Relaxed structures: amorphous SiO2/HfO2 with an oxide layer of 50% Gd and 50% Sr

Each slab has the added oxide between SiO2 below and HfO2 above. Learned potentials melted, quenched and relaxed it. DFT then relaxed only its middle, for up to 12 steps.

A slab (Gd4Hf24O106Si24Sr4), relaxed in r2SCAN:
162
Lattice="10.5 0 0 0 10.5 0 0 0 29" pbc="T T F"
O 5.556 5.339 5.224
O 2.915 6.08 5.25
O 4.749 7.971 5.344
O 3.831 10.454 5.263
O 6.627 9.704 5.367
O 1.243 9.675 5.498
Si 4.431 6.442 5.729
O 7.293 3.114 5.776
O 9.223 9.119 5.766
Si 5.069 9.499 5.803
O 1.045 4.351 5.884
O 0.517 7.113 5.883
Si 2.395 0.167 6.061
O 1.891 1.73 6.116
Si 1.555 5.878 6.14
O 9.864 2.401 6.187
Si 6.113 4.17 6.222
Si 0.204 8.68 6.274
Si 7.862 9.688 6.444
Si 0.844 2.901 6.621
O 4.822 3.277 6.694
Si 8.362 2.306 6.753
O 8.015 0.734 6.932
O 4.457 6.346 7.343
O 5.171 9.845 7.402
O 2.683 10.059 7.548
O 6.718 4.893 7.561
O 1.917 5.953 7.721
O 7.599 8.615 7.659
O 0.293 8.938 7.881
O 8.348 3.036 8.224
O 0.941 3.118 8.234
Si 4.509 2.993 8.274
Si 3.371 5.82 8.406
Si 4.021 10.445 8.383
O 3.85 1.557 8.473
Si 7.117 3.914 8.804
O 3.652 4.265 8.823
O 5.882 2.925 9.122
Si 7.642 8.62 9.31
Si 0.212 8.804 9.456
O 7.003 7.179 9.675
Si 0.485 3.017 9.781
O 3.438 6.674 9.777
O 9.161 8.839 9.815
O 4.083 9.813 9.843
O 0.909 7.462 10.014
O 9.95 1.734 10.065
O 0.979 10.053 10.127
O 7.477 4.663 10.159
O 6.933 9.683 10.353
O 0.097 4.37 10.457
O 1.708 2.162 10.649
Si 7.598 6.15 10.774
Si 2.264 7.129 10.813
Si 0.59 0.904 10.906
O 9.025 6.57 11.252
Si 3.834 9.585 11.433
O 2.745 8.421 11.634
O 2.068 6.012 11.935
Si 6.636 9.601 11.968
O 6.662 6.156 12.133
O 5.171 8.922 12.102
O 3.494 0.359 12.283
Gd 10.482 5.462 12.314
O 0.463 0.71 12.471
O 6.804 0.547 12.678
Sr 4.345 5.642 12.827
Gd 2.538 2.133 12.897
O 7.575 8.533 12.868
O 4.519 3.104 13.163
O 0.846 3.64 13.234
Si 7.282 6.954 13.484
Sr 9.173 10.285 13.718
Hf 6.034 2.082 14.007
O 8.635 6.255 14.048
O 6.028 6.946 14.489
Si 0.76 3.525 14.842
O 6.682 3.719 14.84
O 3.492 6.309 14.983
O 1.923 2.414 15.165
O 9.809 2.911 15.245
O 7.682 1.041 15.298
O 4.91 1.278 15.423
O 0.735 5.038 15.464
Sr 4.283 8.734 15.667
O 0.118 10.383 15.675
Gd 8.555 4.859 16.041
Gd 5.199 5.04 16.056
O 1.788 8.201 16.11
Hf 2.209 6.112 16.423
Hf 9.553 1.395 16.583
O 2.509 0.152 16.749
O 3.075 4.156 16.688
Si 1.223 9.633 16.686
Hf 3.263 2.118 16.786
Hf 6.553 1.043 17.021
O 6.885 5.644 17.096
O 8.054 2.679 17.344
O 5.18 2.577 17.517
O 5.455 9.921 17.515
O 8.422 0.052 17.586
O 4.069 6.408 17.593
O 9.539 5.689 17.853
O 0.027 2.3 18.106
O 0.374 9.506 18.078
O 1.691 6.73 18.44
O 2.826 2.244 18.752
O 6.744 1.196 19.176
Hf 9.204 9.559 19.205
Hf 8.372 2.57 19.317
Hf 0.099 5.978 19.398
Hf 3.39 6.121 19.387
Sr 7.143 6.218 19.377
O 7.318 8.794 19.354
Hf 5.173 2.614 19.547
Hf 5.542 9.598 19.506
O 6.888 3.76 19.633
Hf 1.174 2.802 19.655
O 1.744 4.64 19.688
O 9.709 4.082 20.05
O 4.344 4.441 20.019
O 9.648 7.675 20.018
O 4.426 7.838 19.973
O 4.468 0.745 20.114
O 9.448 0.869 20.081
O 0.477 2.551 21.677
O 5.727 2.552 21.675
O 0.478 6.052 21.68
O 5.728 6.053 21.677
O 0.481 9.546 21.682
O 5.729 9.549 21.678
O 3.2 2.56 21.871
O 8.45 2.55 21.869
O 3.199 6.062 21.873
O 8.451 6.055 21.873
O 3.2 9.557 21.873
O 8.452 9.551 21.873
Hf 4.315 0.807 22.159
Hf 9.566 0.802 22.16
Hf 4.315 4.31 22.159
Hf 9.565 4.303 22.16
Hf 4.318 7.809 22.162
Hf 9.569 7.803 22.165
Hf 1.73 2.558 23.261
Hf 6.978 2.551 23.26
Hf 1.73 6.058 23.265
Hf 6.98 6.052 23.262
Hf 1.732 9.556 23.266
Hf 6.981 9.551 23.262
O 0.434 0.808 23.635
O 5.683 0.806 23.634
O 0.434 4.308 23.635
O 5.684 4.306 23.634
O 0.438 7.802 23.64
O 5.688 7.803 23.636
O 2.876 0.809 23.684
O 8.125 0.801 23.684
O 2.876 4.309 23.685
O 8.125 4.3 23.683
O 2.882 7.81 23.692
O 8.13 7.803 23.69

A slab (Gd4Hf24O106Si24Sr4), relaxed in r2SCAN:
162
Lattice="10.5 0 0 0 10.5 0 0 0 29" pbc="T T F"
O 7.792 6.409 5.268
O 9.318 0.576 5.382
O 6.5 4.325 5.421
O 5.131 6.697 5.376
O 0.735 9.336 5.406
O 4.4 3.028 5.458
O 9.634 3.344 5.552
O 1.735 3.892 5.643
O 7.236 1.981 5.707
O 2.828 7.731 5.665
Si 6.416 5.857 5.843
O 10.344 5.91 5.759
Si 8.843 1.992 6.042
Si 5.953 2.95 6.023
O 9.013 8.357 6.022
Si 9.833 9.723 6.118
Si 0.259 4.372 6.163
Si 9.035 6.769 6.224
Si 2.049 9.017 6.263
Si 3.193 3.701 6.371
O 2.794 10.474 6.371
Si 3.943 6.858 6.479
O 3.531 5.275 6.852
O 3.059 2.506 7.494
O 6.294 5.914 7.472
O 9.304 1.963 7.611
O 5.747 2.725 7.612
Si 2.815 0.906 7.723
O 4.352 7.884 7.715
O 1.593 8.544 7.746
O 9.842 10.011 7.718
O 0.318 4.396 7.79
O 8.743 6.346 7.796
Si 10.226 0.905 8.445
O 1.346 0.961 8.414
O 3.918 0.04 8.609
Si 7.461 5.685 8.574
O 7.516 4.09 8.891
Si 4.236 8.955 8.94
Si 6.463 2.837 9.057
O 1.582 6.344 9.096
Si 0.693 5.01 9.219
Si 1.602 7.97 9.278
O 7.137 1.485 9.663
O 5.631 8.896 9.705
O 7.22 6.722 9.828
O 1.501 3.796 9.947
O 3.076 8.359 9.894
O 9.672 0.883 9.957
O 5.23 3.277 10.016
O 9.954 5.369 10.229
O 0.565 8.512 10.345
Si 6.867 8.2 10.447
O 7.965 9.409 10.418
Si 8.18 0.545 10.548
Si 4.723 2.949 11.499
Si 1.661 3.483 11.516
O 4.396 1.367 11.65
O 3.301 3.766 11.798
Si 9.896 5.438 11.861
O 6.441 7.869 11.98
O 8.209 0.918 12.107
O 1.039 2.162 12.108
O 8.626 4.416 12.2
O 0.876 4.738 12.34
O 5.925 3.48 12.467
Gd 0.466 8.77 12.477
O 9.805 6.844 12.599
O 2.626 9.995 12.717
Si 3.714 0.757 13.002
Si 7.259 4.193 13.096
Gd 9.725 1.803 13.323
O 6.668 5.641 13.527
Si 6.334 7.259 13.451
Sr 3.021 5.259 13.788
O 4.717 10.33 13.94
O 3.368 1.994 13.971
O 4.724 7.265 13.982
O 1.807 7.549 13.956
O 0.005 10.371 14.076
O 7.852 3.188 14.231
Hf 3.334 8.835 14.239
O 7.184 7.933 14.607
O 9.53 1.69 15.732
O 2.508 9.901 15.656
Gd 0.342 6.657 15.813
Sr 7.896 9.829 15.781
O 9.465 5.002 15.948
O 2.001 5.059 15.944
Gd 3.998 1.182 15.989
Hf 0.695 0.34 16.055
Hf 8.421 3.41 16.182
Sr 5.825 6.621 16.264
O 1.903 1.985 16.383
O 6.527 4.312 16.372
O 5.719 10.358 16.548
O 10.146 9.136 16.648
Hf 2.115 3.75 17.43
O 3.958 7.823 17.573
O 4.133 2.98 17.745
O 6.928 8.194 17.743
O 7.483 2.421 17.809
O 0.36 7.026 17.882
O 0.264 3.29 18.091
Hf 5.158 9.392 18.148
O 0.882 0.187 18.195
O 3.602 0.226 18.159
Hf 6.153 4.059 18.3
Hf 0.081 8.795 18.687
O 2.422 5.241 18.823
O 7.782 5.246 18.773
O 5.289 5.789 18.759
O 9.112 0.165 19.217
Hf 0.212 1.702 19.329
Hf 3.475 6.838 19.252
Hf 7.147 7.041 19.349
Hf 4.003 1.657 19.382
Sr 10.243 5.339 19.444
O 5.777 0.336 19.468
Hf 7.542 1.299 19.474
O 2.115 2.422 19.789
O 9.002 7.905 19.787
O 1.939 8.155 19.802
O 5.664 2.849 19.896
O 5.4 8.075 19.9
O 9.018 2.722 19.973
O 0.274 1.529 21.511
O 3.771 1.53 21.511
O 7.272 1.531 21.513
O 0.274 6.781 21.503
O 3.774 6.782 21.503
O 7.276 6.782 21.505
O 0.274 4.056 21.701
O 3.771 4.056 21.698
O 7.273 4.058 21.701
O 0.274 9.308 21.701
O 3.779 9.309 21.7
O 7.277 9.31 21.697
Hf 2.022 2.939 21.993
Hf 5.521 2.942 21.99
Hf 9.022 2.941 21.992
Hf 2.026 8.193 21.984
Hf 5.527 8.193 21.984
Hf 9.024 8.193 21.986
Hf 0.274 0.276 23.095
Hf 3.776 0.277 23.094
Hf 7.276 0.277 23.094
Hf 0.275 5.529 23.088
Hf 3.773 5.529 23.086
Hf 7.274 5.529 23.088
O 2.022 1.569 23.469
O 5.519 1.574 23.467
O 9.026 1.572 23.467
O 2.024 4.379 23.518
O 5.522 4.384 23.512
O 9.023 4.381 23.516
O 2.022 6.822 23.456
O 5.524 6.824 23.458
O 9.027 6.822 23.46
O 2.027 9.627 23.514
O 5.529 9.63 23.516
O 9.022 9.628 23.519

A slab (Gd4Hf24O106Si24Sr4), relaxed in r2SCAN:
162
Lattice="10.5 0 0 0 10.5 0 0 0 29" pbc="T T F"
O 3.676 7.601 5.167
O 3.082 10.198 5.301
O 5.307 5.463 5.382
O 2.122 2.226 5.463
O 2.661 4.949 5.457
O 0.123 4.007 5.659
O 5.762 9.239 5.673
Si 3.829 6.07 5.764
Si 4.127 9.036 5.846
O 0.396 0.261 5.891
O 7.866 4.524 5.916
O 7.292 7.121 5.907
Si 1.979 0.696 6.039
O 8.884 2.026 6.016
Si 1.704 3.715 6.02
O 8.358 9.813 5.971
Si 9.169 3.607 6.341
Si 6.698 5.622 6.263
Si 7.172 8.71 6.34
Si 9.377 0.523 6.469
O 3.804 6.419 7.347
O 4.008 9.13 7.462
O 2.336 0.606 7.634
O 1.901 3.538 7.623
O 6.119 5.39 7.815
O 9.402 3.874 7.926
O 7.287 8.563 7.973
O 9.405 0.626 8.096
O 8.967 6.445 8.21
Si 4.685 5.792 8.538
Si 3.455 10.267 8.458
Si 9.754 5.168 8.831
O 0.86 5.498 8.883
Si 8.414 7.812 8.884
O 4.608 0.813 8.981
Si 2.096 4.193 9.026
O 9.728 8.78 9.111
O 3.543 4.854 9.191
Si 9.734 10.379 9.516
O 2.759 9.423 9.637
O 5.012 6.679 9.849
O 2.431 2.848 9.905
Si 3.815 1.895 10.149
O 0.682 0.293 10.152
O 9.19 4.895 10.322
O 7.73 7.58 10.299
Sr 2.044 7.155 10.542
O 8.714 0.161 10.735
O 4.987 2.701 10.798
Si 2.05 10.3 10.84
O 3.109 0.922 11.234
Si 5 6.198 11.473
O 5.853 4.846 11.701
O 0.588 5.902 11.725
Si 9.611 5.332 11.886
Si 7.483 7.582 11.903
O 3.51 6.068 11.963
O 2.055 9.217 12.004
Si 5.461 3.359 12.221
O 5.921 7.301 12.22
Si 8.818 10.151 12.316
O 10.134 9.193 12.447
O 8.498 6.444 12.467
O 7.628 9.064 12.525
O 6.675 2.593 12.83
O 9.653 4.131 12.945
O 4.263 3.424 13.344
Si 1.021 9.104 13.291
O 8.869 0.744 13.449
Sr 1.919 4.707 13.517
O 1.284 7.63 13.821
Gd 8.313 2.818 14.093
O 1.229 10.261 14.349
O 2.325 2.478 14.837
Si 3.918 2.651 14.818
O 4.563 1.157 14.949
O 3.145 6.51 15.232
O 0.675 5.747 15.412
Si 1.663 7.069 15.356
O 7.854 4.301 15.794
Sr 9.666 10.401 15.807
Sr 5.314 5.831 15.87
Gd 2.723 0.229 15.983
O 7.884 1.61 15.978
O 4.461 3.582 16.026
Gd 6.194 10.496 16.044
Gd 9.232 5.97 16.158
O 7.838 8.802 16.226
O 1.025 8.266 16.279
O 4.366 9.246 16.34
Hf 7.796 2.924 17.505
O 5.927 1.813 17.677
O 9.869 1.934 17.708
O 2.586 1.899 17.773
O 6.07 7.182 17.835
O 9.657 4.5 17.856
O 6.137 4.379 17.979
O 9.563 7.168 17.951
O 2.461 9.797 18.042
O 2.595 4.435 18.071
O 2.676 7.286 18.077
O 9.674 9.693 18.104
Hf 4.351 3.214 18.169
O 6.182 9.752 18.156
Hf 0.895 3.197 18.329
Hf 4.359 8.46 18.286
Hf 7.858 8.482 18.285
Hf 0.888 8.361 18.393
O 7.879 1.77 19.307
Hf 2.614 0.631 19.537
Hf 6.136 0.709 19.527
Hf 9.626 0.656 19.486
Hf 6.167 5.775 19.5
Hf 2.682 5.854 19.528
Hf 9.529 5.749 19.551
O 4.356 1.771 19.659
O 0.84 6.893 19.748
O 4.446 6.944 19.75
O 7.828 7.003 19.697
O 0.891 1.767 19.752
O 4.39 4.435 19.913
O 4.316 9.735 19.919
O 0.782 4.404 19.955
O 7.897 4.516 19.997
O 0.881 9.722 19.993
O 7.906 9.795 19.967
O 2.619 0.38 21.614
O 6.119 0.383 21.609
O 9.61 0.382 21.611
O 2.621 5.632 21.619
O 6.123 5.634 21.62
O 9.612 5.633 21.622
O 2.623 3.103 21.807
O 6.12 3.106 21.813
O 9.618 3.106 21.81
O 2.622 8.353 21.81
O 6.125 8.352 21.813
O 9.621 8.352 21.81
Hf 0.871 4.219 22.099
Hf 4.372 4.219 22.101
Hf 7.869 4.223 22.104
Hf 0.87 9.467 22.096
Hf 4.374 9.466 22.094
Hf 7.871 9.468 22.094
Hf 2.621 1.63 23.197
Hf 6.119 1.628 23.197
Hf 9.617 1.632 23.196
Hf 2.622 6.882 23.202
Hf 6.123 6.881 23.207
Hf 9.62 6.883 23.206
O 0.863 0.335 23.567
O 4.373 0.333 23.567
O 7.866 0.335 23.568
O 0.872 2.776 23.619
O 4.368 2.775 23.626
O 7.869 2.777 23.627
O 0.872 5.585 23.574
O 4.371 5.585 23.576
O 7.868 5.586 23.584
O 0.872 8.028 23.625
O 4.372 8.027 23.624
O 7.874 8.03 23.629

A slab (Gd4Hf24O106Si24Sr4), relaxed in r2SCAN:
162
Lattice="10.5 0 0 0 10.5 0 0 0 29" pbc="T T F"
O 2.317 4.683 5.103
O 4.77 3.497 5.297
O 10.159 4.002 5.266
O 4.715 6.122 5.374
O 7.372 3.883 5.656
Si 3.841 4.795 5.696
O 1.594 2.268 5.877
Si 1.159 3.825 5.892
O 6.919 7.622 5.908
O 6.469 1.469 6.129
O 2.811 0.039 6.25
Si 6.066 3.047 6.18
Si 8.874 3.632 6.217
O 8.157 9.908 6.25
Si 5.41 7.195 6.384
O 8.982 2.022 6.511
O 4.389 8.449 6.452
O 9.612 7.793 6.664
Si 7.846 0.887 6.806
Si 8.081 8.376 6.791
Si 2.26 1.358 7.026
Si 3.17 9.232 7.143
O 3.602 4.779 7.295
O 1.856 8.238 7.309
O 1.033 4.197 7.479
O 8.996 4.578 7.54
O 3.384 2.216 7.838
O 5.712 3.369 7.752
Si 0.318 7.854 7.785
O 5.585 6.609 7.899
O 1.217 0.791 8.129
Si 4.162 3.597 8.237
O 7.768 0.681 8.392
Si 10.361 4.846 8.393
O 7.567 8.204 8.351
O 3.718 9.927 8.519
O 0.245 6.421 8.559
O 10.392 9.069 8.761
Si 6.586 7.139 9.116
Si 0.524 10.444 9.295
O 4.167 3.797 9.811
O 10.365 4.057 9.756
Si 8.181 0.831 9.948
O 7.565 6.044 9.884
O 9.827 0.699 10.023
Si 3.276 10.315 10.071
O 1.685 10.094 10.333
O 8.153 2.453 10.402
O 5.785 7.719 10.414
O 3.622 1.316 10.501
Si 9.478 3.28 10.813
O 7.501 10.39 10.995
Si 4.04 2.781 11.11
O 3.849 9.219 11.082
Si 7.743 5.804 11.49
Si 4.655 7.939 11.575
O 8.808 4.494 11.722
O 0.043 2.63 11.804
O 5.385 2.574 11.942
O 2.963 3.568 12.03
O 3.911 6.61 12.023
O 6.478 5.247 12.296
O 8.536 6.923 12.382
Sr 8.689 9.545 12.796
Gd 7.08 3.096 13.056
O 5.24 8.569 13.052
O 0.723 0.551 13.228
Si 10.322 1.941 13.268
Hf 3.32 5.067 13.287
O 8.761 1.525 13.382
Gd 10.141 5.329 13.544
O 1.683 5.973 13.73
Sr 6.614 6.756 14.201
O 2.824 9.421 14.206
O 5.079 0.388 14.284
O 0.228 3.133 14.291
Si 4.481 9.379 14.271
Si 1.334 10.197 14.498
O 8.115 4.665 14.665
O 0.251 8.987 14.737
O 4.531 5.831 14.845
O 3.069 3.739 14.854
O 6.077 2.711 15.049
O 9.91 6.421 15.413
O 7.725 8.615 15.412
Si 5.389 1.359 15.531
O 1.408 0.678 15.727
O 4.921 8.657 15.674
Sr 2.465 7.27 15.78
Gd 1.559 2.803 16.127
Gd 4.672 4.19 16.254
Hf 9.594 8.197 16.259
O 4.114 1.827 16.44
Hf 8.736 4.965 16.513
O 6.121 0.517 16.769
Hf 6.535 8.993 17.041
O 10.235 3.944 17.127
O 8.531 6.797 17.434
O 0.738 8.047 17.408
O 7.069 4.218 17.545
O 2.867 4.049 17.637
O 8.437 9.539 17.744
O 2.645 0.49 18.126
Hf 4.503 0.886 18.227
O 3.184 7.243 18.236
O 6.306 7.451 18.389
O 5.065 9.532 18.695
O 10.323 1.426 19.026
O 4.952 2.65 19.119
Hf 1.28 7.562 19.237
Hf 6.594 3.88 19.404
Hf 8.341 7.273 19.401
Hf 4.581 7.607 19.445
Hf 8.835 0.174 19.456
Hf 3.36 4.072 19.515
O 4.974 5.3 19.488
O 10.159 6.465 19.451
Hf 1.429 0.409 19.602
Sr 10.389 3.925 19.605
O 10.451 9.41 19.668
O 7.668 2.156 19.94
O 2.221 2.321 20.084
O 7.644 5.526 20.063
O 2.156 5.612 20.06
O 2.457 9.054 20.09
O 7.695 9.095 20.139
O 3.747 0.399 21.675
O 8.998 0.392 21.683
O 3.745 3.9 21.679
O 8.996 3.898 21.683
O 3.741 7.408 21.677
O 8.993 7.397 21.681
O 1.222 0.4 21.87
O 6.473 0.399 21.876
O 1.22 3.901 21.871
O 6.472 3.899 21.877
O 1.216 7.401 21.871
O 6.468 7.399 21.873
Hf 2.338 2.15 22.16
Hf 7.588 2.148 22.169
Hf 2.334 5.652 22.162
Hf 7.585 5.651 22.167
Hf 7.586 9.149 22.166
Hf 2.337 9.15 22.159
Hf 5 0.397 23.261
Hf 10.255 0.396 23.262
Hf 5 3.898 23.263
Hf 10.252 3.898 23.264
Hf 4.997 7.4 23.262
Hf 10.25 7.399 23.263
O 3.709 2.151 23.632
O 8.961 2.151 23.638
O 3.705 5.654 23.633
O 8.959 5.651 23.637
O 8.959 9.148 23.639
O 3.708 9.155 23.633
O 0.901 2.147 23.684
O 6.149 2.148 23.689
O 0.899 5.649 23.686
O 6.146 5.649 23.689
O 0.901 9.149 23.686
O 6.148 9.147 23.689

A slab (Gd4Hf24O106Si24Sr4), relaxed in r2SCAN:
162
Lattice="10.5 0 0 0 10.5 0 0 0 29" pbc="T T F"
O 1.498 8.148 5.077
O 4.139 8.991 5.207
O 9.318 9.075 5.179
O 6.758 9.815 5.446
O 3.448 6.298 5.497
Si 2.994 7.885 5.68
Si 0.307 8.926 5.868
O 0.81 10.486 5.971
Si 5.265 9.789 6.133
Si 8.231 9.89 6.105
O 5.073 0.924 6.307
O 8.931 0.849 6.496
O 4.364 3.748 6.537
O 0.397 2.699 6.749
Si 3.603 5.219 6.758
Si 0.012 1.104 6.859
Si 4.455 2.186 7.144
O 2.082 4.79 7.188
O 2.952 1.601 7.343
O 2.825 8.132 7.288
O 10.45 8.149 7.286
O 5.263 8.869 7.51
O 8.076 9.159 7.538
Si 1.056 3.74 7.858
O 4.382 6.175 7.865
O 8.307 6.559 7.957
Si 4.171 7.804 8.146
Si 9.045 8.014 8.116
O 0.596 0.721 8.358
O 5.297 2.321 8.543
Si 2.056 1.378 8.676
O 6.665 4.502 8.658
O 10.365 4.466 8.664
O 1.804 2.93 9.089
Si 7.577 5.768 9.221
Si 6.368 3.09 9.407
O 7.694 2.176 9.517
O 3.927 8.434 9.638
O 2.735 0.366 9.728
O 9.36 8.214 9.676
O 6.697 6.787 10.136
Si 10.054 4.37 10.229
O 8.642 5.162 10.346
O 9.222 0.215 10.482
Si 3.652 9.801 10.573
Si 8.687 1.704 10.689
O 9.869 2.836 10.745
O 5.73 3.215 10.876
Si 8.963 9.154 10.924
O 0.768 5.156 10.992
O 4.814 0.13 11.272
O 3.438 4.393 11.388
O 7.42 8.961 11.462
Si 6.447 7.033 11.761
Si 2.098 5.08 11.937
O 2.808 9.145 11.889
Si 4.949 4.122 11.967
O 7.861 1.714 12.134
O 5.84 5.453 12.14
O 5.022 7.773 12.095
O 9.816 8.773 12.245
O 2.482 6.594 12.399
Si 3.522 7.865 12.667
O 7.567 6.999 12.972
Gd 5.451 1.007 13.162
O 1.481 4.318 13.222
O 1.553 1.674 13.359
O 4.988 3.315 13.36
O 9.687 2.982 13.466
Si 8.608 1.746 13.609
Hf 8.092 9.046 13.552
Sr 10.437 6.838 13.671
Si 0.789 2.962 13.811
O 9.238 0.336 13.998
Sr 7.255 4.718 14.099
O 3.479 8.184 14.24
O 6.518 9.928 14.241
Gd 2.13 10.305 14.301
O 7.527 2.253 14.698
O 4.011 0.748 14.79
O 8.936 8.207 15.059
O 1.109 8.455 15.152
O 0.81 3.214 15.449
O 1.325 5.79 15.44
O 9.384 5.071 15.632
Sr 3.693 3.074 15.741
O 3.88 5.566 15.866
Hf 2.648 7.204 15.968
Si 0.403 4.69 16.13
O 6.752 5.559 16.164
O 0.999 0.321 16.298
Hf 10.131 9.084 16.482
Gd 8.784 1.919 16.695
Sr 6.039 9.649 16.652
O 8.58 10.271 17.022
O 4.261 7.806 17.175
Hf 8.324 5.81 17.345
Hf 5.151 5.852 17.352
O 9.663 7.358 17.376
O 5.091 3.787 17.718
O 0.54 4.512 17.703
O 1.704 7.512 17.726
O 8.397 3.805 17.81
O 6.929 7.544 17.818
O 2.741 2.38 17.946
Hf 1.586 0.781 18.116
O 7.157 1.469 18.267
O 10.264 1.778 18.546
O 0.065 9.592 18.592
O 2.976 9.954 18.566
O 3.673 5.744 18.895
O 6.706 5.377 18.963
Hf 3.248 8.059 19.044
Hf 6.7 3.261 19.073
Hf 10.431 7.59 19.24
Hf 3.387 3.807 19.325
Hf 10.146 3.848 19.444
O 9.38 5.797 19.359
Gd 8.82 0.267 19.486
Hf 6.89 7.2 19.743
O 5.131 8.017 20.014
O 8.575 8.345 20.037
O 5.008 2.988 20.135
O 1.52 3.361 20.085
O 8.491 2.877 20.164
O 1.623 7.855 20.197
O 3.312 4.396 21.747
O 6.794 4.399 21.749
O 10.312 4.401 21.744
O 3.296 9.644 21.744
O 6.816 9.646 21.749
O 10.311 9.651 21.75
O 3.305 1.867 21.931
O 6.801 1.873 21.937
O 10.306 1.877 21.947
O 3.309 7.12 21.939
O 6.812 7.123 21.947
O 10.311 7.123 21.936
Hf 1.559 2.991 22.228
Hf 5.051 2.993 22.232
Hf 8.553 2.988 22.23
Hf 1.56 8.241 22.23
Hf 5.059 8.235 22.228
Hf 8.563 8.242 22.236
Hf 3.303 0.404 23.325
Hf 6.804 0.407 23.327
Hf 10.307 0.405 23.333
Hf 3.308 5.653 23.331
Hf 6.807 5.652 23.333
Hf 10.311 5.657 23.327
O 1.56 4.363 23.699
O 5.053 4.361 23.71
O 8.556 4.363 23.696
O 1.555 9.613 23.705
O 5.053 9.613 23.692
O 8.561 9.614 23.707
O 1.56 1.555 23.756
O 5.051 1.553 23.756
O 8.549 1.554 23.755
O 1.558 6.805 23.757
O 5.058 6.803 23.758
O 8.563 6.803 23.759

A slab (Gd4Hf24O106Si24Sr4), relaxed in r2SCAN:
162
Lattice="10.5 0 0 0 10.5 0 0 0 30" pbc="T T F"
O 9.98 6.447 5.492
O 8.835 9.25 5.513
O 1.002 4.284 5.838
O 8.344 1.584 5.919
Si 9.176 7.733 6.13
O 8.813 4.104 6.234
O 4.013 0.08 6.294
O 3.7 4.014 6.255
Si 10.143 5.045 6.332
O 7.734 7.048 6.323
O 5.351 8.254 6.286
Si 8.335 0.041 6.442
O 2.123 1.965 6.359
O 6.27 3.27 6.504
Si 2.203 3.553 6.664
O 1.362 9.98 6.718
Si 7.845 2.907 6.755
O 6.756 10.362 6.781
Si 2.582 0.539 6.946
O 5.545 5.747 6.874
Si 5.262 9.753 6.91
Si 6.294 7.138 7.003
Si 5.084 4.227 7.072
O 10.095 8.07 7.427
O 9.394 0.018 7.697
Si 0.196 9.522 7.783
O 10.331 5.324 7.935
O 1.98 3.914 8.252
O 7.871 2.614 8.37
O 2.798 0.661 8.545
O 4.989 9.603 8.497
O 4.756 4.007 8.641
O 6.611 7.559 8.551
Si 0.583 4.335 8.981
O 10.26 2.956 9.154
O 0.914 9.46 9.231
Si 6.058 8.733 9.497
Si 8.783 2.676 9.745
Si 2.383 10.045 9.738
Si 4.239 4.335 10.142
O 7.113 9.724 10.105
O 2.983 8.602 10.204
O 0.763 5.173 10.346
O 3.765 5.89 10.307
O 3.157 3.159 10.504
Sr 6.235 1.347 10.617
O 8.64 1.353 10.59
O 8.107 3.938 10.55
O 5.345 7.992 10.724
O 2.5 0.56 11.016
O 5.52 3.852 11.002
Si 3.875 7.414 10.96
Sr 9.173 9.469 11.35
Si 2.477 2.119 11.535
O 9.525 7.021 11.512
Si 6.966 4.21 11.719
Si 0.127 5.901 11.676
O 0.947 2.523 11.816
O 6.914 5.575 12.432
O 3.649 7.385 12.543
O 7.055 2.79 12.629
O 10.085 4.64 12.639
O 1.288 6.554 12.597
O 3.298 2.231 12.945
Si 0.199 3.208 13.098
O 3.203 4.9 13.225
O 9.542 2.18 13.534
Si 2.662 6.446 13.462
O 8.386 9.265 13.62
Sr 8.363 6.637 13.828
Si 7.999 2.537 13.962
Si 2.966 3.504 13.999
O 1.334 3.369 14.271
O 7.415 1.156 14.642
O 8.058 3.909 14.765
Si 7.611 9.955 14.844
O 2.54 6.868 14.976
O 6.075 9.42 14.981
O 3.956 3.288 15.206
Sr 4.922 1.127 15.501
O 8.465 6.275 16.3
O 8.342 9.766 16.297
O 6.212 3.386 16.584
O 2.153 1.664 16.789
Hf 7.936 4.378 16.784
O 2.404 4.6 16.795
O 3.045 9.11 16.835
Gd 5.336 8.528 16.936
O 9.615 3.223 16.967
O 5.064 5.968 17.025
Hf 4.424 4.054 17.115
Gd 2.516 6.808 17.209
Hf 1.083 3.255 17.392
O 5.554 0.086 17.503
Gd 9.07 7.967 17.618
O 0.131 9.746 17.721
Hf 1.951 10.445 17.825
Gd 9.112 0.937 17.907
O 0.472 6.923 18.27
O 6.932 7.77 18.542
O 4.515 2.432 18.58
O 7.411 5.029 18.682
O 0.525 1.785 18.792
O 7.51 2.33 18.817
O 4.147 7.595 18.764
O 3.952 4.897 19.038
Hf 6.018 0.971 19.178
O 1.092 4.414 19.158
Hf 5.669 6.077 19.184
O 7.905 10.22 19.302
O 2.728 10.046 19.591
Hf 0.321 6.322 20.124
Hf 7.696 3.692 20.347
O 5.529 9.806 20.3
Hf 0.41 3.01 20.428
Hf 4.152 3.376 20.362
Hf 3.769 8.643 20.391
Hf 7.291 8.671 20.371
O 9.508 4.699 20.502
O 9.158 7.501 20.507
O 5.858 4.615 20.626
O 2.109 7.198 20.808
O 5.688 2.085 20.883
O 9.136 2.172 20.893
O 2.325 2.478 20.865
O 5.722 7.326 20.859
O 0.456 3.366 22.487
O 3.954 3.364 22.49
O 7.459 3.369 22.492
O 0.46 8.615 22.499
O 3.969 8.618 22.497
O 7.465 8.62 22.502
O 0.461 0.841 22.681
O 3.96 0.842 22.687
O 7.461 0.845 22.694
O 0.46 6.094 22.685
O 3.96 6.095 22.685
O 7.46 6.096 22.692
Hf 2.209 1.959 22.971
Hf 5.709 1.96 22.978
Hf 9.212 1.96 22.975
Hf 2.211 7.21 22.98
Hf 5.712 7.212 22.984
Hf 9.212 7.214 22.985
Hf 0.458 4.624 24.07
Hf 3.957 4.625 24.071
Hf 7.459 4.625 24.076
Hf 0.462 9.878 24.077
Hf 3.962 9.876 24.079
Hf 7.462 9.878 24.083
O 2.207 3.335 24.44
O 5.707 3.335 24.445
O 9.209 3.336 24.444
O 2.214 8.586 24.449
O 2.208 0.528 24.503
O 5.708 0.527 24.508
O 9.215 0.529 24.505
O 2.209 5.774 24.501
O 5.706 5.774 24.507
O 9.211 5.775 24.505
O 5.712 8.588 24.454
O 9.212 8.587 24.457
